Relaxed surfaces of Ca2MnO4 (I41/acd)

Miller indices refer to the conventional cell with roughly a = 5.2 Å, c = 24.1 Å. A slab's termination, or an adsorbate's site, needn't be the most stable one. Unless it was free, the lattice is the bulk crystal's, which may come from another functional.

A (100) slab (32 Ca, 16 Mn and 64 O atoms), relaxed in r2SCAN+U:
112
Lattice="5.1691 0 0 0 24.1357 0 0 0 24.8959" pbc="T T F"
O 2.853 3.018 7.565
O 2.316 9.05 7.564
O 4.901 15.086 7.564
O 0.268 21.118 7.565
Ca 3.843 1.189 8.623
Mn 1.468 3.017 8.628
Ca 3.851 4.845 8.621
Ca 1.319 7.224 8.621
Mn 3.701 9.051 8.628
Ca 1.326 10.879 8.623
Ca 3.911 13.257 8.623
Mn 1.116 15.084 8.628
Ca 3.903 16.912 8.621
Ca 1.266 19.291 8.621
Mn 4.053 21.119 8.628
Ca 1.258 22.947 8.623
O 1.292 1.108 8.653
O 1.29 4.925 8.655
O 3.879 7.143 8.655
O 3.877 10.959 8.653
O 1.292 13.176 8.653
O 1.294 16.993 8.655
O 3.875 19.211 8.655
O 3.877 23.027 8.653
O 4.9 3.016 9.575
O 0.269 9.052 9.575
O 2.853 15.083 9.575
O 2.316 21.12 9.575
O 2.321 3.015 10.183
O 2.848 9.053 10.183
O 0.263 15.083 10.183
O 4.906 21.121 10.183
O 3.897 1.077 11.149
Mn 3.927 3.017 11.145
O 3.892 4.957 11.146
O 1.277 7.111 11.146
Mn 1.242 9.051 11.145
O 1.272 10.991 11.149
O 3.857 13.145 11.149
Mn 3.827 15.085 11.145
O 3.861 17.025 11.146
O 1.307 19.179 11.146
Mn 1.342 21.119 11.145
O 1.312 23.059 11.149
Ca 1.277 1.21 11.163
Ca 1.278 4.824 11.162
Ca 3.892 7.244 11.162
Ca 3.892 10.858 11.163
Ca 1.308 13.278 11.163
Ca 1.307 16.892 11.162
Ca 3.862 19.312 11.162
Ca 3.862 22.926 11.163
O 0.261 3.018 12.199
O 4.908 9.05 12.199
O 2.324 15.086 12.199
O 2.845 21.117 12.199
O 2.845 3.018 12.697
O 2.324 9.049 12.697
O 4.909 15.086 12.697
O 0.261 21.117 12.697
O 1.312 1.077 13.747
Ca 3.862 1.21 13.733
Ca 3.862 4.824 13.734
O 1.308 4.957 13.75
O 3.862 7.111 13.75
Ca 1.307 7.244 13.734
Ca 1.308 10.858 13.733
O 3.857 10.991 13.747
O 1.272 13.145 13.747
Ca 3.892 13.278 13.733
Ca 3.891 16.892 13.734
O 1.277 17.025 13.75
O 3.892 19.179 13.75
Ca 1.278 19.312 13.734
Ca 1.277 22.926 13.733
O 3.897 23.059 13.747
Mn 1.342 3.017 13.751
Mn 3.827 9.051 13.751
Mn 1.242 15.085 13.751
Mn 3.927 21.119 13.751
O 4.906 3.015 14.713
O 0.263 9.053 14.713
O 2.848 15.083 14.713
O 2.321 21.12 14.713
O 2.316 3.015 15.32
O 2.853 9.052 15.321
O 0.269 15.083 15.321
O 4.9 21.12 15.32
O 3.877 1.108 16.243
O 3.875 4.925 16.241
O 1.294 7.143 16.241
O 1.293 10.959 16.243
O 3.877 13.176 16.243
O 3.879 16.993 16.241
O 1.29 19.211 16.241
O 1.292 23.027 16.243
Ca 1.258 1.189 16.273
Mn 4.053 3.017 16.268
Ca 1.266 4.844 16.275
Ca 3.903 7.223 16.275
Mn 1.116 9.051 16.268
Ca 3.911 10.879 16.273
Ca 1.326 13.257 16.273
Mn 3.701 15.084 16.268
Ca 1.319 16.912 16.275
Ca 3.851 19.292 16.275
Mn 1.468 21.119 16.268
Ca 3.843 22.947 16.273
O 0.268 3.018 17.332
O 4.901 9.05 17.331
O 2.316 15.085 17.331
O 2.853 21.118 17.332

A (001) slab (8 Ca, 4 Mn and 16 O atoms), relaxed in r2SCAN+U:
28
Lattice="5.1691 0 0 0 5.1691 0 0 0 24.9392" pbc="T T F"
O 2.585 1.292 7.502
O 0 3.877 7.502
Ca 0 1.292 7.679
Ca 2.585 3.877 7.68
O 1.04 0.252 9.434
Mn 2.585 1.292 9.428
O 4.129 2.332 9.434
O 1.545 2.837 9.434
Mn 0 3.877 9.428
O 3.624 4.917 9.434
Ca 0 1.292 11.256
Ca 2.585 3.877 11.256
O 2.585 1.292 11.39
O 0 3.877 11.39
O 0 1.292 13.549
O 2.585 3.877 13.549
Ca 2.585 1.292 13.683
Ca 0 3.877 13.683
O 1.545 0.252 15.505
Mn 0 1.292 15.511
O 3.624 2.332 15.505
O 1.04 2.837 15.506
Mn 2.585 3.877 15.511
O 4.129 4.917 15.506
Ca 2.585 1.292 17.26
Ca 0 3.877 17.26
O 0 1.292 17.437
O 2.585 3.877 17.437

A (211) slab (40 Ca, 20 Mn and 80 O atoms), relaxed in r2SCAN+U:
140
Lattice="11.5585 0 0 3.4676 12.1231 0 0 0 26.7591" pbc="T T F"
O 4.404 4.855 7.701
Ca 4.566 7.233 7.793
O 6.65 9.03 7.941
O 4.373 1.279 8.061
Mn 4.667 3.083 8.093
O 12.178 9.135 8.132
Ca 10.428 1.247 8.381
Ca 7.894 10.961 8.439
O 0.874 3.009 8.521
O 4.168 9.306 8.622
Mn 13.839 9.282 8.616
O 13.764 11.164 8.583
O 6.285 3.123 8.732
O 2.479 7.279 8.728
Ca 2.223 4.992 8.95
Ca 8.027 7.473 8.9
O 9.528 9.302 8.897
O 7.974 5.155 9.126
O 8.247 1.342 9.217
Mn 8.136 3.292 9.182
O 9.928 3.352 9.154
Ca 11.529 11.02 9.289
Ca 2.304 1.399 9.418
O 3.665 3.256 9.519
Mn 5.762 9.32 9.509
O 5.895 11.24 9.56
O 5.706 7.322 9.772
Ca 11.652 7.591 9.76
Mn 11.596 3.343 10.097
Ca 5.823 5.082 10.093
O 11.714 5.258 10.09
O 11.51 1.348 10.383
Ca 5.907 1.479 10.399
O 13.684 9.295 10.393
O 7.428 9.281 10.477
O 9.192 11.362 10.518
Ca 3.52 11.159 10.612
Mn 9.268 9.426 10.678
O 7.888 3.292 10.929
O 9.343 7.49 10.905
Ca 3.499 7.591 11.033
O 11.123 9.52 11.006
O 1.655 3.307 11.064
Ca 9.339 5.203 11.135
O 3.458 5.305 11.211
O 4.915 9.412 11.274
Mn 3.481 3.393 11.404
O 3.496 1.457 11.559
Ca 9.301 1.582 11.613
O 5.326 3.399 11.581
Ca 6.954 11.254 11.746
O 10.681 3.448 11.809
O 12.768 11.437 11.834
Mn 12.713 9.529 11.96
O 12.66 7.585 12.122
Ca 6.885 7.748 12.145
Ca 12.711 5.291 12.298
O 6.922 5.429 12.351
Mn 6.916 3.503 12.558
O 8.979 9.599 12.612
O 6.917 1.558 12.686
Ca 1.096 1.729 12.686
O 2.78 9.539 12.867
Ca 10.414 11.413 12.911
O 4.597 11.546 12.914
Mn 4.621 9.604 13.105
O 3.243 3.562 13.2
Ca 10.402 7.826 13.171
O 4.659 7.667 13.3
O 8.557 3.555 13.4
O 6.469 9.67 13.359
O 10.367 5.558 13.459
Ca 4.624 5.399 13.588
O 11.783 9.663 13.559
Mn 10.405 3.621 13.654
O 10.429 1.679 13.846
Ca 4.612 1.812 13.848
O 12.246 3.686 13.892
O 6.047 3.626 14.147
Ca 13.93 11.496 14.073
O 8.109 11.667 14.073
Mn 8.11 9.722 14.201
O 8.104 7.796 14.408
Ca 2.315 7.934 14.461
Ca 8.142 5.477 14.614
O 2.366 5.64 14.637
Mn 2.313 3.696 14.799
O 2.258 1.788 14.925
Ca 8.072 1.971 15.013
O 4.345 9.777 14.95
Ca 5.725 11.643 15.146
O 9.7 9.827 15.178
O 11.53 11.768 15.2
Mn 11.545 9.832 15.355
O 10.111 3.813 15.485
O 11.568 7.92 15.548
Ca 5.687 8.022 15.624
Ca 11.527 5.634 15.726
O 13.371 9.918 15.696
O 3.903 3.705 15.753
O 7.138 9.933 15.83
O 5.683 5.735 15.854
Ca 11.506 2.066 16.147
Mn 5.758 3.799 16.082
O 5.834 1.863 16.241
O 7.598 3.944 16.283
O 1.342 3.931 16.366
Ca 9.119 11.746 16.36
O 3.516 11.877 16.376
O 3.312 7.968 16.669
Ca 9.203 8.143 16.666
Mn 3.43 9.882 16.662
Ca 3.374 5.634 16.999
O 9.32 5.904 16.987
O 9.131 1.985 17.199
O 11.361 9.969 17.24
Mn 9.264 3.905 17.25
Ca 12.722 11.826 17.341
Ca 3.497 2.205 17.47
O 6.779 11.883 17.542
O 7.052 8.07 17.633
O 5.098 9.873 17.605
Mn 6.89 9.933 17.577
Ca 12.804 8.233 17.81
O 5.498 3.923 17.862
Ca 6.999 5.752 17.86
O 12.547 5.946 18.031
O 8.741 10.102 18.027
Mn 1.188 3.944 18.143
O 10.858 3.919 18.137
O 1.262 2.061 18.177
O 14.152 10.217 18.238
Ca 7.132 2.264 18.321
Ca 4.598 11.978 18.378
O 2.848 4.09 18.627
Mn 10.359 10.143 18.666
O 10.653 11.946 18.698
O 8.376 4.196 18.819
Ca 10.46 5.992 18.966
O 10.622 8.37 19.058

A (213) slab (40 Ca, 20 Mn and 80 O atoms, net moment 4 μB), relaxed in r2SCAN+U:
140
Lattice="11.5585 0 0 -1.1559 12.5562 0 0 0 26.6465" pbc="T T F"
O 0.39 10.746 7.029
O 7.739 3.609 8.11
Mn 1.143 9.817 8.148
Ca 5.73 2.001 8.273
O 1.714 3.709 8.299
Ca 9.057 5.419 8.286
O 3.205 5.799 8.282
O 0.664 8.208 8.344
O 8.943 10.037 8.639
O 2.733 10.215 8.609
Ca 10.309 11.818 8.644
Mn 3.366 4.064 8.724
O 5.289 4.203 8.748
Ca 6.969 8.519 8.78
O 4.456 12.393 8.806
Ca 1.041 5.822 8.881
O 10.685 4.067 8.99
O 7.122 6.244 9.148
Mn 4.649 10.536 9.081
O 6.494 10.697 9.242
O 3.659 2.153 9.28
Ca 9.152 2.345 9.385
Mn 6.877 4.3 9.606
O 4.824 8.666 9.623
O 0.32 10.469 9.556
O 9.554 0.1 9.666
Ca 4.655 6.373 9.94
Ca 10.341 8.72 9.918
Ca 2.404 12.545 9.87
O 10.268 6.469 10.087
Mn 8.095 10.785 10.127
Ca 1.251 2.651 10.236
O 6.833 2.443 10.29
O 8.575 4.442 10.505
O 3.275 4.494 10.468
O 1.148 0.319 10.644
Mn 10.426 4.632 10.726
O 7.97 8.892 10.804
Ca 6.832 0.183 10.915
Ca 2.581 9.048 10.88
O 0.717 4.859 10.991
O 4.252 10.871 11.016
O 9.773 10.865 11.024
O 6.043 4.89 11.241
O 10.493 2.768 11.347
Ca 4.65 2.949 11.408
Ca 8.033 6.605 11.403
Mn 0.036 11.061 11.379
O 2.388 6.882 11.531
O 1.837 11.136 11.638
O 7.238 11.306 11.771
Ca 10.482 0.503 11.889
Mn 2.324 5.013 11.943
O 0.047 9.214 11.934
Ca 5.822 9.39 11.908
O 4.599 0.705 12.021
O 2.221 3.104 12.445
Ca 8.039 3.263 12.454
O 10.144 5.196 12.506
Ca 0.064 7.001 12.561
O 5.75 7.176 12.616
Mn 3.454 11.392 12.563
O 3.918 5.143 12.876
Mn 5.754 5.296 13.047
Ca 9.146 9.708 12.981
O 8.043 1.064 13.101
O 3.439 9.529 13.111
O -0.256 11.667 13.074
Ca 2.353 0.938 13.203
O 7.608 5.372 13.297
O 5.106 11.653 13.349
Ca -0.042 3.531 13.444
O 5.827 3.405 13.545
O 9.275 7.496 13.536
O 1.412 5.358 13.573
Mn 6.961 11.729 13.6
Ca 3.569 7.317 13.665
O 8.796 11.882 13.771
O 6.964 9.849 14.031
Mn 9.26 5.633 14.083
Ca 1.092 10.024 14.085
O 2.57 11.829 14.14
Ca 5.831 1.206 14.193
O 0.091 1.365 14.202
O 9.271 3.764 14.626
Ca 6.892 7.635 14.738
O 1.109 7.811 14.713
Mn 10.391 12.012 14.703
Ca 3.388 3.966 14.757
O 5.476 5.719 14.875
O 10.877 5.889 15.009
O 10.327 10.143 15.116
Ca 9.22 1.52 15.239
Ca 4.681 10.42 15.244
O 3.377 1.701 15.299
Mn 1.12 5.964 15.268
O 6.671 12.135 15.405
O 2.942 6.16 15.623
O 8.462 6.154 15.63
Ca 7.038 4.286 15.732
O 0.439 12.166 15.655
Ca 10.134 7.977 15.766
O 4.744 8.133 15.843
Mn 2.289 12.393 15.92
O 1.164 4.15 16.003
O 5.296 0.027 16.142
O 9.439 12.531 16.178
Ca 1.061 1.818 16.411
O 7.037 2.026 16.357
Mn 4.62 6.24 16.519
O 2.447 10.556 16.559
Ca 2.373 8.305 16.729
Ca 8.059 10.652 16.706
Ca 10.31 4.48 16.776
Mn 6.993 0.169 17.041
O 4.317 4.369 16.981
O 7.89 8.359 17.023
O 0.836 6.556 17.091
Ca 4.718 2.124 17.262
O 10.211 2.316 17.366
O 6.221 6.328 17.404
O 5.592 10.781 17.499
Mn 8.066 6.489 17.566
O 3.185 0.402 17.656
O 8.258 4.632 17.841
Ca 0.115 11.203 17.765
O 8.581 0.265 17.899
Mn 10.504 0.405 17.923
Ca 5.746 8.506 17.867
Ca 2.406 5.207 18.003
O 9.982 6.81 18.038
O 3.771 6.988 18.007
O 0.598 0.76 18.347
O 0.492 8.817 18.303
Ca 8.14 2.468 18.374
O 9.509 11.226 18.364
Ca 3.657 11.606 18.36
O 6.131 0.859 18.536
Mn 0.013 7.208 18.498
O 0.766 6.279 19.617

A (213) slab (40 Ca, 20 Mn and 80 O atoms, net moment 4 μB), relaxed in r2SCAN+U:
140
Lattice="11.5585 0 0 -1.1559 12.5562 0 0 0 26.0883" pbc="T T F"
O 1.346 9.461 6.834
O 3.618 3.921 7.433
O 8.777 2.613 7.72
O 4.062 9.243 7.737
Ca 7.028 0.972 7.916
Mn 2.424 8.892 7.917
Ca 10.326 4.387 8.024
O 0.997 0.442 8.083
Ca -0.21 10.904 8.106
O 9.811 9.035 8.282
Mn 4.625 2.975 8.365
O 2.077 7.341 8.549
O 5.698 11.394 8.495
O 4.806 1.191 8.636
Ca 8.089 7.501 8.596
Ca 10.659 1.213 8.766
O 0.672 3.293 8.805
O 6.323 3.403 8.766
Mn 5.73 9.51 8.774
O 8.386 5.227 8.903
Ca 2.257 5.006 9.056
Mn 8.126 3.285 9.322
O 5.866 7.609 9.304
O 2.058 9.857 9.353
O 7.468 9.578 9.524
O 9.196 11.619 9.477
Ca 2.132 1.478 9.586
Ca -0.091 7.783 9.574
Ca 3.589 11.606 9.597
O 9.874 3.21 9.899
O 3.727 3.328 9.917
O -0.129 5.525 9.914
Mn 9.257 9.802 9.874
O 7.862 1.474 9.968
Ca 5.907 5.447 10.111
O -0.454 9.971 10.281
Mn 0.025 3.615 10.501
O 4.89 9.884 10.53
Ca 6.998 11.744 10.523
O 9.258 7.892 10.601
Ca 3.492 8.076 10.625
O 1.267 12.008 10.75
O 0.152 1.776 11.012
O 3.544 5.838 10.973
Ca 5.817 2.004 11.115
O 7.663 3.879 11.105
Mn 1.176 10.173 11.108
Ca 9.266 5.646 11.2
O 1.653 4.009 11.289
O 1.209 8.223 11.515
Ca 6.948 8.48 11.594
Ca -1.096 12.102 11.634
Mn 3.468 3.987 11.658
O 8.864 10.307 11.716
O 4.568 12.333 11.651
O 5.281 4.122 11.936
O 2.791 10.317 11.953
Ca 9.205 2.314 12.114
O 10.755 4.077 12.132
O 6.929 6.216 12.207
Mn 4.601 10.471 12.225
O 3.477 2.232 12.35
Ca 1.151 6.037 12.274
O 6.432 10.581 12.545
Ca 10.287 8.734 12.68
O 0.309 10.418 12.719
O 9.264 0.106 12.812
Mn 6.928 4.313 12.767
O 4.603 8.587 12.809
Ca 2.32 12.533 12.886
Ca 1.148 2.576 13.203
O 6.918 2.448 13.277
O 10.423 6.523 13.279
Mn 8.098 10.797 13.321
O 3.158 4.692 13.369
Ca 4.739 6.376 13.408
O 8.594 4.529 13.543
O 1.146 0.322 13.738
Ca 2.316 9.073 13.814
Mn 10.425 4.638 13.864
O 8.097 8.893 13.881
Ca 6.977 0.239 13.974
O 4.271 11.033 13.956
O 0.676 4.792 14.135
O 9.745 10.987 14.152
O 10.458 2.777 14.437
O 6.162 4.803 14.373
Mn 0 11.123 14.431
Ca 4.564 3.008 14.454
Ca 8.079 6.629 14.494
O 2.258 6.887 14.573
O 1.815 11.101 14.8
Ca 5.761 9.464 14.889
Ca 10.365 0.549 14.973
Mn 2.291 4.937 14.98
O 7.363 11.231 14.984
O 4.471 0.778 15.077
O -0.076 9.271 15.115
O 2.201 3.101 15.338
Ca -0.024 7.034 15.464
O 5.768 7.218 15.487
Ca 8.028 3.365 15.565
O 10.136 5.226 15.558
Mn 3.442 11.495 15.587
O 3.922 5.139 15.807
Ca 9.119 9.663 15.978
O 8.32 1.079 16.12
Mn 5.77 5.308 16.215
O 3.596 9.585 16.174
O -0.26 11.782 16.171
O 5.152 11.9 16.189
Ca 2.491 1.076 16.502
Ca -0.121 3.504 16.492
Ca 3.559 7.327 16.514
O 5.83 3.491 16.611
O 7.558 5.532 16.565
O 1.41 5.253 16.735
O 9.16 7.5 16.785
Mn 6.9 11.825 16.766
Ca 1.211 10.103 17.032
O 6.64 9.883 17.185
Ca 5.523 1.341 17.323
Mn 9.296 5.6 17.315
O 8.703 11.706 17.322
O 2.795 11.817 17.283
O 11.376 1.363 17.452
Ca 6.937 7.609 17.492
O 1.39 7.769 17.54
O 9.328 3.715 17.594
Mn 10.401 12.135 17.723
O 5.215 6.074 17.806
O 3.626 2.112 18.006
Ca 3.678 4.206 17.982
Ca 4.7 10.723 18.065
Ca 9.154 1.581 18.172
Mn 1.044 6.218 18.172
O 10.964 5.867 18.351
O 6.249 12.497 18.368
O -0.15 11.189 18.655
O 2.122 5.649 19.255

A (101) slab (24 Ca, 12 Mn and 48 O atoms), relaxed in r2SCAN+U:
84
Lattice="5.1691 0 0 -2.5846 12.3415 0 0 0 30.9951" pbc="T T F"
O 2.873 9.733 7.543
O 1.226 7.713 8.132
Ca -1.306 7.812 8.144
Mn 1.455 9.481 8.567
O 2.838 3.207 8.847
Ca -1.348 11.244 8.99
O 1.28 11.338 9.038
O 1.295 1.1 9.495
Ca 3.816 1.186 9.486
O -0.281 9.284 9.522
Mn 1.453 2.948 9.891
O 2.31 9.109 10.085
Ca 3.835 4.67 10.333
O 1.252 4.783 10.342
O -1.307 6.963 10.423
Ca 1.252 7.058 10.459
O -0.266 2.705 10.827
Mn -1.269 8.848 11.023
O 2.319 2.61 11.403
Ca 1.23 10.605 11.462
O -1.276 10.724 11.527
O 3.882 0.512 11.969
Ca 1.256 0.638 11.998
O 0.246 8.509 12.028
Mn 3.911 2.4 12.355
O 2.84 8.456 12.526
O 3.89 4.322 12.736
Ca 1.287 4.186 12.752
O 1.298 6.387 13.287
Ca -1.267 6.557 13.269
O 0.241 2.207 13.397
Mn 1.309 8.285 13.558
O 2.831 2.102 13.861
O 1.296 10.21 13.923
Ca -1.336 10.056 13.952
O -1.285 12.305 14.446
Ca 3.85 0.106 14.504
O -0.225 8.137 14.623
Mn 1.31 1.853 14.887
O 2.363 8.041 15.076
Ca 3.912 3.61 15.256
O 1.298 3.749 15.324
O 3.882 5.886 15.671
Ca 1.328 6.025 15.739
O -0.222 1.595 15.919
Mn -1.274 7.782 16.108
O 2.36 1.498 16.372
Ca 1.266 9.529 16.491
O -1.285 9.672 16.55
Ca -1.337 11.921 17.044
O 0.246 7.533 17.134
O 1.296 11.766 17.072
Mn 3.893 1.35 17.437
O 2.826 7.428 17.598
Ca 1.318 3.079 17.725
O 3.882 3.248 17.708
Ca 3.872 5.449 18.243
O 1.305 5.314 18.259
O 0.255 1.179 18.47
Mn 1.326 7.236 18.64
O 2.83 1.126 18.967
Ca -1.328 8.997 18.997
O 1.297 9.123 19.026
O -1.276 11.253 19.468
Ca 1.229 11.372 19.533
O -0.265 7.025 19.592
Mn 1.315 0.787 19.972
O 2.319 6.931 20.169
Ca 3.836 2.578 20.536
O 1.278 2.672 20.573
O 3.836 4.853 20.654
Ca 1.251 4.966 20.662
O 4.894 0.527 20.91
Mn -1.132 6.687 21.104
O 2.303 0.351 21.474
Ca 1.231 8.449 21.509
O -1.289 8.535 21.5
O 1.28 10.638 21.957
Ca -1.348 10.733 22.005
O 0.253 6.428 22.148
Mn 4.039 0.154 22.428
Ca 1.279 1.824 22.851
O 3.81 1.922 22.864
O -2.297 12.244 23.452

A (110) slab (24 Ca, 12 Mn and 48 O atoms), relaxed in r2SCAN+U:
84
Lattice="7.3103 0 0 -3.6551 12.0679 0 0 0 24.8117" pbc="T T F"
O -2.741 9.051 7.514
O 0.734 3.02 7.69
O 4.749 3.014 7.69
Ca 2.742 1.145 8.003
Ca 6.398 1.224 8.028
Ca -0.915 4.81 8.028
Ca 2.741 4.889 8.003
Mn -0.96 9.041 7.965
O 0.914 9.051 8.029
Mn 2.787 9.061 7.965
O -0.919 7.106 8.056
O 2.745 7.119 8.053
O -0.918 10.983 8.053
O 2.746 10.996 8.056
O 2.741 3.017 9.327
Mn 0.922 3.021 9.543
Mn 4.561 3.013 9.543
O 0.922 1.088 9.571
O 4.562 1.077 9.568
O 4.561 4.946 9.571
O 0.921 4.957 9.568
Ca 0.911 7.287 9.573
Ca 4.569 7.252 9.6
Ca -2.742 10.85 9.6
Ca 0.916 10.815 9.573
O -1.268 9.049 9.716
O 3.096 9.053 9.716
O -0.914 3.017 9.834
O 0.914 9.051 11.187
O 1.215 3.019 11.444
O 4.267 3.015 11.444
Ca 2.741 1.225 11.546
Ca 6.394 1.227 11.501
Ca -0.912 4.807 11.501
Ca 2.742 4.808 11.546
O -0.916 7.106 11.566
O 2.744 7.109 11.567
Mn -0.911 9.051 11.56
Mn 2.738 9.051 11.56
O -0.916 10.993 11.567
O 2.743 10.996 11.566
O -2.741 9.051 11.862
O -0.914 3.017 12.949
O 0.912 1.072 13.245
O 4.571 1.075 13.245
O 0.912 4.959 13.245
O 4.571 4.962 13.245
Mn 0.917 3.017 13.252
Mn 4.566 3.017 13.252
Ca 0.913 7.259 13.265
Ca 4.567 7.261 13.31
Ca -2.739 10.841 13.31
Ca 0.914 10.842 13.265
O 2.44 9.049 13.368
O -0.612 9.053 13.368
O 2.741 3.017 13.625
O -2.741 9.051 14.978
O 0.559 3.015 15.096
O 4.923 3.019 15.096
Ca 6.397 1.218 15.212
Ca 2.739 1.253 15.238
Ca -0.914 4.816 15.211
Ca 2.744 4.78 15.239
O -0.906 7.121 15.241
O 2.734 7.111 15.244
O -0.907 10.991 15.244
O 2.734 10.98 15.241
Mn 2.733 9.047 15.268
Mn -0.906 9.055 15.268
O 0.914 9.051 15.485
O 0.909 1.072 16.755
O 4.573 1.085 16.758
Mn 0.868 3.006 16.846
O 2.741 3.017 16.783
Mn 4.615 3.027 16.846
O 0.91 4.948 16.758
O 4.574 4.962 16.755
Ca 0.914 7.178 16.808
Ca 4.571 7.258 16.783
Ca -2.743 10.844 16.784
Ca 0.913 10.923 16.808
O 2.921 9.047 17.121
O -1.093 9.054 17.121
O -0.914 3.016 17.297

A (112) slab (24 Ca, 12 Mn and 48 O atoms), relaxed in r2SCAN+U:
84
Lattice="7.3103 0 0 0 12.6092 0 0 0 25.5146" pbc="T T F"
O 0.791 4.54 7.492
O 2.646 10.852 7.488
Ca 2.55 5.914 8.192
Ca 1.044 12.217 8.294
Ca 4.375 12.241 8.293
Ca 6.543 5.924 8.378
O 0.906 1.784 8.777
O 2.67 8.097 8.76
O 2.779 3.737 8.919
O 4.61 10.017 8.918
O 4.562 1.808 9.03
Mn 0.917 3.609 9.031
O 6.436 8.108 9.032
Mn 2.734 9.921 9.023
Mn 4.526 3.606 9.325
O 4.518 5.59 9.341
Mn 6.359 9.908 9.326
O 6.364 11.883 9.348
O 6.371 3.75 9.368
O 0.892 10.067 9.358
O 0.971 5.638 9.903
O 2.76 11.933 9.907
Ca 6.464 1.487 10.373
Ca 4.506 7.783 10.363
Ca 2.719 1.534 10.533
Ca 0.991 7.853 10.473
O 1.106 3.169 10.984
O 2.954 9.463 10.997
O 4.35 3.54 11.106
O 6.18 9.836 11.105
Ca 6.488 4.838 11.544
Ca 2.553 4.879 11.51
Ca 1.049 11.104 11.509
Ca 4.395 11.211 11.574
O 4.556 0.855 12.02
O 6.295 7.155 11.991
O 0.915 0.723 12.201
O 2.786 7.047 12.222
O 6.394 2.653 12.472
O 0.908 8.973 12.546
Mn 0.895 2.623 12.747
Mn 4.592 2.632 12.764
Mn 2.76 8.926 12.767
Mn 6.374 8.918 12.75
O 2.747 2.577 12.968
O 4.572 8.897 13.043
O 0.869 4.502 13.293
O 2.74 10.827 13.313
O 4.67 4.395 13.523
O 6.409 10.694 13.495
Ca 6.57 0.338 13.941
Ca 2.606 0.446 14.005
Ca 1.102 6.671 14.004
Ca 4.478 6.712 13.971
O 4.785 1.714 14.41
O 6.615 8.01 14.408
O 0.701 2.086 14.518
O 2.549 8.381 14.53
Ca 2.665 3.696 15.042
Ca 0.936 10.016 14.982
Ca 4.502 10.063 15.141
Ca 6.459 3.767 15.151
O 2.684 5.912 15.612
O 0.895 12.226 15.608
O 4.594 7.8 16.146
O 2.763 1.483 16.157
Mn 4.606 1.642 16.188
O 6.448 5.959 16.174
Mn 6.44 7.944 16.19
O 4.601 12.276 16.167
Mn 0.921 1.629 16.491
O 4.529 3.442 16.483
Mn 2.738 7.941 16.484
O 6.404 9.742 16.484
O 6.356 1.533 16.596
O 0.876 7.812 16.595
O 2.749 9.766 16.738
O 0.985 3.452 16.755
Ca 4.423 5.626 17.137
Ca 2.611 11.942 17.221
Ca 6.59 11.918 17.222
Ca 1.106 5.636 17.323
O 1.009 0.698 18.027
O 2.864 7.01 18.023
